Relaxed point defects in BP (P63mc)

Each is one defect in a periodic cell, named by the atoms that it adds and removes. Nearby atoms may have rearranged, and its site needn't be the most stable one. Unless it was free, the lattice is the bulk crystal's, which may come from another functional.

One B vacancy (B31P32), relaxed in r2SCAN:
63
Lattice="7.9785 2.7638 -5.2952 -1.5957 8.2915 -5.2952 -1.5957 8.2915 5.2952" pbc="T T T"
P 4.787 10.144 -8.6
B 3.193 9.215 -7.94
B 6.382 9.214 -7.94
B 4.796 11.988 -7.922
P 4.796 6.445 -5.956
P -0.026 9.23 -6.024
P 3.177 9.213 -5.963
P 6.389 9.201 -5.964
P 1.603 11.983 -5.958
P 4.788 11.974 -5.954
P 3.196 14.739 -5.957
P 4.786 17.497 -5.958
B 4.826 4.605 -5.285
B 6.405 7.339 -5.285
B -0.026 7.402 -5.296
B 3.188 7.373 -5.292
B 1.556 10.143 -5.296
B 4.783 10.129 -5.288
B 3.197 12.898 -5.284
B 4.791 15.659 -5.284
P 1.598 4.612 -3.311
P 4.795 4.605 -3.307
P -0.011 7.389 -3.318
P 3.19 7.372 -3.311
P 6.389 7.366 -3.308
P 1.575 10.137 -3.318
P 4.784 10.132 -3.311
P -1.632 10.156 -3.35
P -0.008 12.894 -3.305
P 3.194 12.898 -3.304
P 1.597 15.662 -3.312
P 4.789 15.661 -3.305
B -0.03 9.232 -2.655
B 0.009 3.691 -2.636
B 3.195 3.693 -2.645
B 1.587 6.458 -2.648
B 4.787 6.45 -2.645
B 3.18 9.218 -2.648
B 6.379 9.208 -2.645
B -1.6 11.965 -2.627
B 1.595 11.978 -2.645
B 4.788 11.968 -2.636
B 0 14.74 -2.645
B 3.194 14.741 -2.641
P 0.038 3.677 -0.678
P 1.591 6.453 -0.672
P -0.003 9.216 -0.673
P 3.186 9.217 -0.672
P 4.814 11.95 -0.678
P -1.592 11.98 -0.659
P 1.61 11.98 -0.669
P -0.006 14.755 -0.668
B 1.6 4.598 0.011
B -0.003 7.368 -0.002
B 3.195 7.37 0.005
B -1.596 10.136 0.006
B 1.597 10.14 -0.002
B 4.798 10.136 0.012
B 0.003 12.906 0.007
P -0.002 7.366 1.976
P -1.594 10.134 1.97
P 1.599 10.14 1.976
B 0.019 9.203 2.633

One interstitial H atom (B36HP36, charge +1), loosely relaxed in r2SCAN:
73
Lattice="9.5742 0 0 4.7871 8.2915 0 0 0 10.5903" pbc="T T T"
B 6.375 1.853 0
B 4.785 4.612 0.002
B 11.172 4.62 0
B 12.773 7.382 -0.001
P 9.454 1.955 1.945
P 3.2 1.859 1.964
P 6.353 1.854 1.982
P 4.785 4.605 1.984
P 7.975 4.602 1.976
P 11.186 4.631 1.981
P 6.435 7.273 1.975
P 9.597 7.378 1.98
P 12.782 7.39 1.979
H 0.668 0.528 2.099
B 1.69 0.904 2.717
B 4.775 0.925 2.658
B 7.945 0.949 2.658
B 3.19 3.693 2.657
B 6.38 3.692 2.656
B 9.604 3.735 2.682
B 4.8 6.445 2.658
B 8.037 6.438 2.675
B 11.194 6.471 2.656
P 4.785 0.929 4.638
P 7.974 0.938 4.64
P 3.193 3.693 4.637
P 6.385 3.693 4.637
P 4.79 6.452 4.639
P 7.991 6.452 4.649
P 11.18 6.46 4.636
P 1.594 0.918 4.67
P 9.579 3.701 4.652
B 3.191 1.85 5.304
B 6.376 1.851 5.301
B 9.568 1.852 5.299
B 4.787 4.609 5.3
B 7.976 4.611 5.305
B 11.174 4.616 5.302
B 6.383 7.362 5.307
B 9.581 7.376 5.3
B 12.769 7.38 5.297
P 3.189 1.85 7.288
P 6.379 1.852 7.281
P 9.572 1.852 7.285
P 4.787 4.612 7.281
P 7.978 4.614 7.283
P 11.173 4.619 7.281
P 6.385 7.374 7.288
P 9.58 7.378 7.28
P 12.769 7.381 7.28
B 1.594 0.929 7.95
B 4.789 0.93 7.944
B 7.978 0.934 7.94
B 3.194 3.697 7.944
B 6.386 3.695 7.944
B 9.58 3.701 7.937
B 4.792 6.457 7.944
B 7.987 6.459 7.942
B 11.178 6.463 7.944
P 1.595 0.934 9.939
P 4.788 0.93 9.923
P 7.97 0.933 9.919
P 3.192 3.698 9.923
P 6.382 3.696 9.924
P 9.579 3.711 9.914
P 4.791 6.455 9.925
P 7.989 6.456 9.92
P 11.179 6.464 9.925
B 3.189 1.852 10.583
B 9.558 1.87 10.571
B 7.978 4.614 10.584
B 6.392 7.369 10.587
B 9.578 7.377 10.589

One interstitial H atom (B70HP70, charge -1), relaxed in r2SCAN:
141
Lattice="9.5742 5.5277 -5.2952 3.1914 11.0553 5.2952 11.1699 -2.7638 5.2952" pbc="T T T"
H 9.571 5.517 -4.099
P 8.024 4.632 -3.338
P 11.123 4.634 -3.337
P 9.574 7.315 -3.336
B 6.393 3.694 -2.652
B 9.572 3.665 -2.63
B 7.959 6.458 -2.632
B 11.189 6.459 -2.631
P 1.601 0.922 -0.666
P 6.383 3.686 -0.678
P 9.572 3.678 -0.663
P 12.763 3.686 -0.677
P 15.954 3.685 -0.668
P 7.973 6.45 -0.664
P 14.362 6.45 -0.667
P 11.175 6.45 -0.663
P 9.575 9.209 -0.677
P 12.767 9.212 -0.667
P 11.17 11.973 -0.668
B 3.197 1.846 0
B 6.384 1.846 -0.003
B 9.573 1.842 0.003
B 12.763 1.846 -0.003
B 4.788 4.608 -0.002
B 7.976 4.606 0.001
B 11.167 4.606 0.001
B 14.356 4.606 -0.002
B 17.547 4.609 -0.001
B 6.379 7.371 0.004
B 9.572 7.369 0.001
B 12.767 7.372 0.006
B 15.958 7.372 0
B 7.981 10.131 -0.004
B 11.166 10.131 -0.002
B 14.362 10.135 0
B 12.765 12.893 0.001
P 4.779 -0.923 1.982
P 3.198 1.845 1.984
P 6.388 1.842 1.979
P 9.578 1.841 1.98
P 12.766 1.843 1.976
P 15.964 1.841 1.981
P 1.59 4.6 1.981
P 4.788 4.611 1.978
P 7.978 4.606 1.98
P 11.168 4.605 1.98
P 14.357 4.605 1.978
P 17.547 4.608 1.983
P 6.382 7.373 1.98
P 9.573 7.369 1.98
P 12.767 7.371 1.983
P 15.958 7.372 1.981
P 19.157 7.361 1.983
P 7.98 10.133 1.975
P 11.167 10.131 1.978
P 14.363 10.135 1.981
P 17.554 10.135 1.981
P 9.576 12.905 1.981
P 12.764 12.893 1.983
P 15.954 12.911 1.982
B 4.793 0.922 2.646
B 7.982 0.922 2.647
B 11.172 0.926 2.644
B 14.364 0.924 2.645
B 3.195 3.69 2.646
B 6.382 3.685 2.647
B 9.573 3.684 2.649
B 12.764 3.685 2.647
B 15.952 3.686 2.646
B 7.977 6.448 2.648
B 11.169 6.448 2.648
B 14.362 6.449 2.648
B 20.748 6.428 2.645
B 4.789 6.451 2.648
B 17.551 6.451 2.646
B 6.389 9.213 2.644
B 9.574 9.211 2.646
B 12.766 9.213 2.648
B 15.957 9.214 2.647
B 19.147 9.207 2.645
B 7.983 11.977 2.644
B 11.167 11.972 2.645
B 14.363 11.976 2.645
B 17.548 11.98 2.645
B 15.943 14.754 2.645
P 9.569 -1.844 4.627
P 7.979 0.922 4.628
P 11.172 0.924 4.62
P 14.364 0.922 4.627
P 6.384 3.685 4.628
P 9.573 3.682 4.629
P 12.767 3.684 4.627
P 15.956 3.685 4.626
P 4.789 6.448 4.628
P 7.976 6.448 4.628
P 11.169 6.447 4.627
P 14.362 6.449 4.628
P 17.553 6.448 4.627
P 3.191 9.208 4.628
P 6.39 9.211 4.619
P 9.575 9.213 4.627
P 12.767 9.212 4.628
P 15.958 9.212 4.628
P 19.149 9.209 4.627
P 7.982 11.976 4.627
P 11.171 11.976 4.626
P 14.361 11.976 4.627
P 17.55 11.977 4.627
P 20.735 11.97 4.618
B 11.169 -0.924 5.294
B 9.576 1.842 5.296
B 12.766 1.844 5.294
B 7.979 4.607 5.297
B 11.169 4.604 5.294
B 14.361 4.607 5.295
B 6.383 7.372 5.296
B 9.572 7.371 5.293
B 12.764 7.37 5.295
B 15.957 7.371 5.295
B 4.787 10.133 5.295
B 7.98 10.134 5.294
B 11.171 10.135 5.294
B 14.361 10.135 5.295
B 17.553 10.134 5.294
B 20.742 10.132 5.293
B 19.145 12.898 5.293
B 22.337 12.897 5.293
P 11.168 4.603 7.273
P 14.361 4.606 7.275
P 9.571 7.37 7.273
P 12.764 7.369 7.275
P 15.957 7.37 7.276
P 11.17 10.134 7.274
P 14.361 10.134 7.275
P 17.553 10.134 7.275
B 12.766 3.681 7.941
B 11.163 6.445 7.938
B 14.361 6.445 7.943
B 9.572 9.215 7.94
B 12.763 9.214 7.943
B 15.959 9.214 7.944

Be in place of one B atom (B69BeP70, charge -1), relaxed in r2SCAN:
140
Lattice="9.5742 5.5277 -5.2952 3.1914 11.0553 5.2952 11.1699 -2.7638 5.2952" pbc="T T T"
P 7.976 4.615 -3.316
P 11.171 4.617 -3.317
P 9.575 7.372 -3.245
B 6.386 3.687 -2.646
B 9.574 3.693 -2.65
B 7.979 6.45 -2.617
B 11.171 6.45 -2.616
P 1.662 0.885 -0.697
P 6.382 3.683 -0.663
P 9.571 3.689 -0.667
P 12.757 3.686 -0.667
P 15.937 3.688 -0.663
P 14.363 6.449 -0.663
P 12.763 9.211 -0.664
P 11.171 11.977 -0.664
P 7.972 6.445 -0.649
P 11.178 6.444 -0.649
P 9.574 9.222 -0.647
B 3.218 1.832 -0.005
B 6.397 1.841 0.001
B 9.577 1.848 -0.003
B 12.769 1.846 -0.003
B 4.781 4.604 -0.001
B 7.974 4.606 0.009
B 11.165 4.604 0.01
B 14.345 4.605 0
B 17.525 4.596 -0.006
B 6.379 7.368 0.009
B 9.575 7.372 0.011
B 12.769 7.371 0.01
B 15.963 7.369 -0.001
B 7.973 10.133 0.011
B 11.172 10.138 0.011
B 14.359 10.134 0.002
B 12.767 12.905 -0.002
P 4.784 -0.921 1.981
P 3.187 1.839 1.981
P 6.386 1.841 1.982
P 9.575 1.848 1.974
P 12.767 1.848 1.975
P 15.955 1.842 1.984
P 1.589 4.605 1.981
P 4.784 4.605 1.982
P 7.977 4.606 1.985
P 11.17 4.606 1.987
P 14.362 4.608 1.98
P 17.558 4.601 1.979
P 6.382 7.37 1.985
P 9.574 7.371 1.988
P 12.77 7.372 1.987
P 15.963 7.369 1.981
P 19.157 7.366 1.979
P 7.977 10.135 1.988
P 11.173 10.138 1.988
P 14.363 10.135 1.983
P 17.554 10.134 1.981
P 9.576 12.898 1.98
P 12.767 12.905 1.98
P 15.957 12.899 1.981
B 4.786 0.923 2.65
B 7.982 0.921 2.647
B 11.17 0.945 2.634
B 14.359 0.921 2.648
B 3.188 3.684 2.648
B 15.959 3.688 2.649
B 17.559 6.446 2.646
B 14.367 6.451 2.649
B 15.959 9.213 2.649
B 19.148 9.207 2.648
B 11.173 11.982 2.649
B 14.361 11.979 2.649
B 15.951 14.744 2.648
B 6.382 3.685 2.65
B 9.571 3.688 2.653
B 12.77 3.69 2.652
B 4.787 6.449 2.651
B 7.977 6.449 2.655
B 11.171 6.45 2.652
B 20.744 6.451 2.681
B 6.384 9.209 2.653
B 9.576 9.215 2.652
B 12.768 9.214 2.654
B 7.984 11.979 2.652
B 17.551 11.976 2.65
P 9.509 -1.881 4.598
P 7.987 0.917 4.63
P 14.354 0.917 4.631
P 11.172 0.995 4.598
P 6.384 3.685 4.631
P 9.562 3.695 4.633
P 12.779 3.7 4.633
P 15.956 3.684 4.632
P 4.788 6.448 4.631
P 7.979 6.448 4.635
P 11.171 6.45 4.63
P 17.556 6.443 4.628
P 14.37 6.455 4.628
P 3.193 9.222 4.629
P 6.386 9.196 4.633
P 9.576 9.213 4.631
P 12.768 9.213 4.633
P 15.959 9.215 4.63
P 19.145 9.204 4.629
P 7.999 11.98 4.633
P 11.18 11.98 4.628
P 14.364 11.977 4.631
P 17.555 11.977 4.629
P 20.737 11.957 4.632
Be 11.169 -0.921 5.295
B 9.573 1.869 5.29
B 12.769 1.872 5.291
B 7.977 4.616 5.296
B 11.169 4.609 5.295
B 14.366 4.621 5.296
B 6.39 7.365 5.296
B 9.575 7.372 5.3
B 12.768 7.368 5.293
B 15.963 7.371 5.292
B 4.809 10.121 5.289
B 7.979 10.133 5.295
B 11.168 10.139 5.293
B 14.362 10.135 5.304
B 17.556 10.137 5.292
B 20.734 10.123 5.294
B 19.146 12.898 5.297
B 22.316 12.881 5.289
P 11.169 4.604 7.276
P 14.362 4.61 7.278
P 9.573 7.37 7.281
P 12.763 7.367 7.269
P 15.962 7.368 7.269
P 11.165 10.134 7.27
P 14.362 10.135 7.288
P 17.558 10.133 7.269
B 12.767 3.684 7.945
B 11.169 6.444 7.945
B 14.363 6.453 7.942
B 9.569 9.215 7.945
B 12.746 9.202 7.928
B 15.977 9.202 7.928

Be in place of one B atom (B69BeP70, atomic moments summing to 0.7 μB), relaxed in r2SCAN:
140
Lattice="9.5742 5.5277 -5.2952 3.1914 11.0553 5.2952 11.1699 -2.7638 5.2952" pbc="T T T"
P 7.982 4.614 -3.315
P 11.176 4.615 -3.317
P 9.58 7.371 -3.246
B 6.385 3.688 -2.644
B 9.575 3.692 -2.647
B 7.977 6.451 -2.615
B 11.171 6.45 -2.613
P 1.661 0.885 -0.7
P 6.38 3.684 -0.665
P 9.57 3.691 -0.668
P 12.757 3.687 -0.667
P 15.936 3.688 -0.666
P 7.97 6.446 -0.651
P 14.362 6.449 -0.664
P 12.762 9.211 -0.665
P 11.171 11.98 -0.665
P 11.178 6.445 -0.649
P 9.573 9.224 -0.649
B 3.221 1.831 -0.001
B 6.399 1.84 0.003
B 9.579 1.848 -0.003
B 12.773 1.846 0
B 4.783 4.603 0.001
B 7.976 4.605 0.01
B 11.168 4.603 0.012
B 14.351 4.606 0.002
B 17.531 4.598 -0.003
B 6.382 7.368 0.011
B 9.578 7.371 0.012
B 12.772 7.371 0.012
B 15.964 7.371 0.001
B 7.978 10.135 0.013
B 11.175 10.139 0.013
B 14.361 10.134 0.003
B 12.771 12.905 0.001
P 4.788 -0.921 1.98
P 3.19 1.837 1.98
P 6.387 1.843 1.98
P 9.575 1.849 1.971
P 12.77 1.847 1.973
P 15.959 1.842 1.983
P 1.593 4.603 1.98
P 4.786 4.604 1.98
P 7.978 4.606 1.983
P 11.172 4.604 1.986
P 14.366 4.607 1.979
P 17.562 4.602 1.979
P 6.384 7.368 1.984
P 9.577 7.37 1.987
P 12.773 7.371 1.986
P 15.966 7.37 1.98
P 19.161 7.367 1.978
P 7.981 10.135 1.987
P 11.177 10.138 1.986
P 14.365 10.135 1.981
P 17.557 10.135 1.98
P 9.579 12.898 1.979
P 12.771 12.903 1.979
P 15.962 12.898 1.98
B 7.978 0.923 2.649
B 11.165 0.946 2.636
B 14.358 0.921 2.649
B 3.187 3.684 2.65
B 17.558 6.449 2.648
B 4.785 0.923 2.652
B 6.38 3.687 2.652
B 9.569 3.69 2.654
B 12.769 3.69 2.653
B 15.959 3.689 2.651
B 4.786 6.448 2.652
B 7.977 6.45 2.656
B 11.171 6.45 2.654
B 14.366 6.451 2.651
B 20.743 6.452 2.683
B 6.385 9.208 2.654
B 9.575 9.215 2.654
B 12.767 9.215 2.656
B 15.958 9.215 2.651
B 19.147 9.21 2.651
B 7.983 11.98 2.653
B 11.173 11.983 2.651
B 14.362 11.979 2.651
B 17.552 11.978 2.653
B 15.952 14.743 2.651
P 9.505 -1.875 4.594
P 7.983 0.921 4.627
P 14.352 0.916 4.628
P 11.164 0.997 4.594
P 6.382 3.688 4.629
P 9.559 3.698 4.631
P 12.774 3.696 4.63
P 15.954 3.685 4.63
P 4.789 6.45 4.63
P 7.978 6.449 4.633
P 11.17 6.449 4.629
P 17.555 6.445 4.627
P 14.366 6.453 4.626
P 3.194 9.222 4.627
P 6.387 9.196 4.631
P 9.575 9.213 4.63
P 12.765 9.214 4.631
P 15.957 9.214 4.629
P 19.145 9.209 4.627
P 7.997 11.98 4.631
P 11.177 11.981 4.626
P 14.363 11.978 4.63
P 17.554 11.978 4.627
P 20.738 11.964 4.629
Be 11.179 -0.924 5.301
B 9.575 1.868 5.293
B 12.771 1.863 5.295
B 7.978 4.616 5.298
B 11.171 4.606 5.297
B 14.368 4.616 5.299
B 6.393 7.365 5.298
B 9.578 7.371 5.301
B 12.771 7.367 5.296
B 15.965 7.368 5.293
B 4.814 10.12 5.292
B 7.983 10.133 5.297
B 11.171 10.139 5.295
B 14.365 10.135 5.306
B 17.559 10.136 5.295
B 20.741 10.127 5.298
B 19.151 12.898 5.299
B 22.328 12.886 5.294
P 11.172 4.603 7.274
P 14.365 4.607 7.276
P 9.576 7.37 7.279
P 12.767 7.365 7.268
P 15.967 7.365 7.267
P 11.167 10.135 7.268
P 14.366 10.134 7.285
P 17.56 10.132 7.268
B 12.766 3.684 7.947
B 11.167 6.445 7.947
B 14.362 6.452 7.944
B 9.568 9.215 7.947
B 12.742 9.203 7.931
B 15.975 9.201 7.929

One interstitial H atom (B16HP16, net moment 0.9 μB), relaxed in r2SCAN with the lattice free:
33
Lattice="0 5.5893 -5.273 -6.3898 0.0292 5.3034 -12.7797 11.2952 10.6677" pbc="T T T"
P -3.172 3.754 -0.729
P -4.791 6.556 -0.651
B -4.791 4.637 -0.082
P -4.791 4.261 1.803
P -3.157 1.86 1.961
P -6.413 7.606 1.978
P -8.026 10.352 1.978
H -4.791 5.766 2.327
B -6.427 3.698 2.622
B -7.942 6.574 2.644
P -6.385 3.793 4.599
P -7.982 6.6 4.626
P -9.587 9.411 4.629
P -11.181 12.289 4.689
B -6.386 1.93 5.268
B -7.992 4.738 5.268
B -9.587 7.548 5.299
B -11.181 10.378 5.271
P -9.56 7.635 7.281
P -11.181 10.379 7.278
P -12.816 13.126 7.325
P -14.336 15.999 7.312
B -9.546 3.728 7.925
B -12.816 9.475 7.929
B -14.421 12.221 7.978
B -11.181 6.98 8.054
P -12.8 9.43 9.908
P -14.38 12.248 9.959
B -12.797 7.58 10.619
B -14.37 10.386 10.602
B -15.956 13.198 10.649
B -15.936 9.504 13.232
B -17.571 12.253 13.286

Te in place of one P atom (B70P69Te, charge +1), loosely relaxed in r2SCAN:
140
Lattice="9.5742 5.5277 -5.2952 3.1914 11.0553 5.2952 11.1699 -2.7638 5.2952" pbc="T T T"
P 7.949 4.559 -3.317
P 11.198 4.561 -3.317
Te 9.576 7.37 -3.336
B 6.362 3.655 -2.646
B 9.574 3.684 -2.641
B 7.804 6.347 -2.581
B 11.344 6.347 -2.58
P 1.623 0.904 -0.716
P 6.377 3.674 -0.665
P 9.573 3.681 -0.662
P 12.771 3.675 -0.669
P 15.955 3.681 -0.675
P 14.371 6.446 -0.665
P 12.767 9.212 -0.66
P 11.174 11.984 -0.665
P 7.947 6.429 -0.628
P 11.202 6.428 -0.628
P 9.574 9.248 -0.628
B 3.194 1.841 -0.006
B 6.382 1.837 0.002
B 9.572 1.84 -0.006
B 12.769 1.839 -0.006
B 4.785 4.605 0.001
B 7.972 4.589 0.014
B 11.174 4.589 0.013
B 14.361 4.604 -0.002
B 17.549 4.605 -0.008
B 6.365 7.373 0.014
B 9.573 7.37 -0.023
B 12.781 7.373 0.015
B 15.96 7.371 0.002
B 7.965 10.146 0.013
B 11.181 10.146 0.015
B 14.362 10.134 0.002
B 12.768 12.9 0.002
P 4.792 -0.927 1.976
P 3.246 1.839 1.98
P 6.4 1.839 1.981
P 9.574 1.845 1.97
P 12.771 1.845 1.969
P 15.951 1.839 1.978
P 4.787 4.606 1.981
P 7.974 4.601 1.988
P 11.164 4.6 1.987
P 14.343 4.606 1.978
P 17.497 4.604 1.978
P 1.621 4.654 1.979
P 6.376 7.368 1.988
P 9.575 7.37 1.972
P 12.771 7.372 1.988
P 15.957 7.371 1.981
P 19.124 7.416 1.978
P 7.97 10.131 1.987
P 11.175 10.137 1.988
P 14.36 10.133 1.98
P 17.546 10.147 1.978
P 9.564 12.881 1.978
P 12.766 12.896 1.981
P 15.965 12.885 1.977
B 4.821 0.916 2.65
B 7.99 0.919 2.643
B 11.173 0.934 2.613
B 14.359 0.92 2.643
B 9.569 3.683 2.647
B 12.757 3.684 2.645
B 15.922 3.682 2.649
B 7.977 6.448 2.642
B 11.171 6.447 2.641
B 14.363 6.446 2.648
B 6.379 9.209 2.647
B 9.573 9.214 2.641
B 15.958 9.215 2.646
B 19.135 9.241 2.647
B 7.973 11.969 2.645
B 11.168 11.979 2.648
B 14.364 11.976 2.646
B 17.555 11.977 2.644
B 15.975 14.713 2.647
B 3.192 3.685 2.656
B 6.381 3.681 2.651
B 4.783 6.448 2.651
B 17.553 6.449 2.654
B 20.744 6.649 2.714
B 12.767 9.213 2.65
P 9.548 -1.859 4.578
P 7.979 0.922 4.625
P 14.363 0.921 4.625
P 11.17 0.951 4.58
P 6.383 3.684 4.629
P 9.572 3.687 4.624
P 12.763 3.688 4.624
P 15.946 3.684 4.63
P 4.787 6.447 4.629
P 7.98 6.448 4.623
P 11.169 6.448 4.621
P 14.361 6.446 4.624
P 17.551 6.448 4.633
P 3.193 9.211 4.625
P 6.385 9.208 4.625
P 9.574 9.21 4.621
P 12.765 9.211 4.625
P 15.958 9.212 4.624
P 19.144 9.22 4.626
P 7.981 11.971 4.623
P 11.168 11.975 4.624
P 14.363 11.976 4.624
P 17.554 11.976 4.621
P 20.741 11.975 4.62
B 11.169 -0.921 5.075
B 9.573 1.845 5.29
B 12.766 1.846 5.29
B 7.976 4.608 5.293
B 11.167 4.607 5.291
B 14.356 4.608 5.297
B 6.383 7.367 5.293
B 9.574 7.37 5.288
B 12.764 7.367 5.286
B 15.954 7.369 5.289
B 4.789 10.132 5.29
B 7.977 10.131 5.291
B 11.166 10.134 5.286
B 14.361 10.134 5.286
B 17.552 10.139 5.289
B 20.742 10.135 5.293
B 19.147 12.897 5.291
B 22.337 12.895 5.288
P 11.168 4.613 7.272
P 14.368 4.622 7.277
P 9.574 7.37 7.268
P 12.765 7.365 7.262
P 15.96 7.368 7.265
P 11.165 10.135 7.262
P 14.362 10.134 7.261
P 17.558 10.137 7.264
B 12.778 3.717 7.944
B 11.169 6.452 7.935
B 14.366 6.46 7.938
B 9.576 9.21 7.935
B 12.755 9.206 7.906
B 15.97 9.208 7.908

Te in place of one P atom (B70P69Te, atomic moments summing to 0.1 μB), loosely relaxed in r2SCAN:
140
Lattice="9.5742 5.5277 -5.2952 3.1914 11.0553 5.2952 11.1699 -2.7638 5.2952" pbc="T T T"
P 7.951 4.559 -3.32
P 11.197 4.562 -3.32
Te 9.575 7.366 -3.345
B 6.363 3.655 -2.645
B 9.575 3.682 -2.639
B 7.803 6.345 -2.576
B 11.344 6.347 -2.577
P 1.624 0.903 -0.72
P 6.377 3.674 -0.668
P 9.574 3.681 -0.664
P 12.772 3.675 -0.672
P 15.956 3.68 -0.678
P 14.372 6.445 -0.667
P 12.767 9.211 -0.663
P 11.174 11.983 -0.668
P 7.947 6.428 -0.629
P 11.202 6.428 -0.629
P 9.574 9.247 -0.629
B 3.194 1.84 -0.003
B 6.382 1.836 0.003
B 9.572 1.839 -0.005
B 12.77 1.838 -0.005
B 4.785 4.603 0.002
B 7.973 4.589 0.016
B 11.174 4.588 0.014
B 14.363 4.603 -0.001
B 17.551 4.605 -0.005
B 6.366 7.371 0.016
B 9.574 7.369 -0.019
B 12.782 7.373 0.016
B 15.962 7.371 0.004
B 7.966 10.144 0.014
B 11.181 10.144 0.016
B 14.363 10.133 0.002
B 12.769 12.898 0.003
P 4.794 -0.928 1.974
P 3.247 1.838 1.978
P 6.401 1.839 1.978
P 9.575 1.844 1.967
P 12.772 1.844 1.966
P 15.952 1.837 1.975
P 4.789 4.605 1.979
P 7.976 4.601 1.986
P 11.165 4.599 1.983
P 14.344 4.604 1.975
P 17.5 4.602 1.977
P 1.622 4.651 1.977
P 6.379 7.367 1.985
P 9.576 7.369 1.969
P 12.772 7.37 1.985
P 15.958 7.37 1.979
P 19.125 7.413 1.976
P 7.972 10.13 1.984
P 11.175 10.135 1.985
P 14.362 10.131 1.977
P 17.548 10.146 1.976
P 9.566 12.881 1.974
P 12.767 12.894 1.978
P 15.966 12.886 1.975
B 7.99 0.918 2.644
B 11.174 0.934 2.613
B 14.36 0.919 2.644
B 9.57 3.682 2.648
B 12.758 3.683 2.646
B 7.979 6.448 2.644
B 11.171 6.446 2.643
B 14.363 6.444 2.65
B 6.381 9.208 2.648
B 9.574 9.213 2.644
B 15.96 9.215 2.647
B 19.135 9.239 2.648
B 7.975 11.968 2.646
B 11.168 11.977 2.649
B 14.366 11.974 2.646
B 17.555 11.977 2.644
B 15.975 14.714 2.649
B 4.823 0.914 2.652
B 3.194 3.684 2.657
B 6.383 3.681 2.652
B 15.922 3.681 2.651
B 4.785 6.447 2.652
B 17.553 6.448 2.657
B 20.745 6.648 2.719
B 12.768 9.212 2.651
P 9.549 -1.86 4.575
P 7.98 0.92 4.622
P 11.171 0.95 4.575
P 14.362 0.92 4.622
P 6.384 3.683 4.626
P 9.573 3.685 4.621
P 12.764 3.686 4.621
P 15.946 3.682 4.628
P 4.788 6.446 4.626
P 7.979 6.447 4.621
P 11.169 6.446 4.62
P 14.361 6.445 4.622
P 17.551 6.446 4.632
P 3.194 9.209 4.623
P 6.385 9.207 4.621
P 9.574 9.209 4.62
P 12.765 9.21 4.622
P 15.96 9.21 4.621
P 19.145 9.219 4.623
P 7.98 11.97 4.62
P 11.169 11.975 4.621
P 14.363 11.976 4.621
P 17.555 11.974 4.618
P 20.742 11.974 4.617
B 11.171 -0.923 5.073
B 9.575 1.843 5.292
B 12.766 1.844 5.292
B 7.978 4.607 5.295
B 11.168 4.605 5.293
B 14.356 4.607 5.298
B 6.383 7.367 5.294
B 9.575 7.369 5.29
B 12.765 7.366 5.287
B 15.954 7.368 5.291
B 4.788 10.131 5.292
B 7.978 10.131 5.293
B 11.168 10.134 5.287
B 14.361 10.133 5.285
B 17.553 10.137 5.29
B 20.743 10.134 5.294
B 19.149 12.896 5.292
B 22.34 12.895 5.29
P 11.169 4.611 7.269
P 14.369 4.62 7.274
P 9.575 7.368 7.266
P 12.766 7.363 7.26
P 15.961 7.367 7.262
P 11.167 10.134 7.26
P 14.363 10.133 7.257
P 17.559 10.135 7.261
B 12.779 3.715 7.946
B 11.169 6.45 7.935
B 14.367 6.458 7.939
B 9.577 9.208 7.936
B 12.756 9.205 7.906
B 15.972 9.208 7.909

Te in place of one P atom (B36P35Te, atomic moments summing to 0.2 μB), loosely relaxed in HSE06:
72
Lattice="9.5742 0 0 4.7871 8.2915 0 0 0 10.5903" pbc="T T T"
B 3.189 1.842 0
B 6.389 1.843 0.001
B 4.788 4.606 0.008
B 9.575 7.372 0.003
P 3.23 1.836 1.987
P 6.355 1.845 1.982
Te 9.572 1.817 1.963
P 4.787 4.607 1.987
P 7.964 4.633 1.979
P 11.184 4.638 1.984
P 6.397 7.34 1.98
P 12.756 7.343 1.98
P 9.577 7.373 1.985
B 4.791 0.927 2.649
B 11.168 6.456 2.647
B 1.784 0.821 2.722
B 7.813 0.834 2.716
B 3.19 3.688 2.653
B 6.387 3.691 2.651
B 9.576 3.866 2.709
B 4.792 6.458 2.65
B 7.993 6.457 2.65
P 4.788 0.93 4.629
P 3.193 3.689 4.633
P 6.39 3.691 4.633
P 4.793 6.452 4.634
P 7.991 6.46 4.626
P 11.169 6.453 4.627
P 1.634 0.908 4.661
P 7.957 0.91 4.665
P 9.578 3.722 4.656
B 3.203 1.849 5.306
B 6.377 1.849 5.304
B 9.576 1.84 5.266
B 4.79 4.606 5.296
B 7.972 4.619 5.302
B 11.179 4.616 5.302
B 6.386 7.356 5.304
B 9.578 7.376 5.294
B 12.769 7.356 5.303
P 3.205 1.848 7.278
P 6.378 1.848 7.275
P 9.576 1.84 7.256
P 4.788 4.606 7.28
P 7.973 4.615 7.273
P 11.182 4.616 7.275
P 6.384 7.362 7.274
P 9.578 7.375 7.278
P 12.77 7.36 7.273
B 1.616 0.919 7.91
B 4.793 0.927 7.947
B 7.972 0.918 7.909
B 6.387 3.691 7.948
B 9.58 3.703 7.905
B 4.793 6.452 7.948
B 7.987 6.457 7.943
B 11.173 6.456 7.944
B 3.196 3.691 7.951
P 1.625 0.91 9.876
P 4.789 0.925 9.925
P 7.959 0.912 9.881
P 3.194 3.689 9.933
P 6.386 3.69 9.932
P 9.576 3.716 9.873
P 4.792 6.45 9.932
P 7.99 6.457 9.92
P 11.166 6.454 9.924
B 9.575 1.842 10.378
B 7.982 4.606 10.585
B 11.164 4.606 10.587
B 6.383 7.368 10.586
B 12.769 7.369 10.589
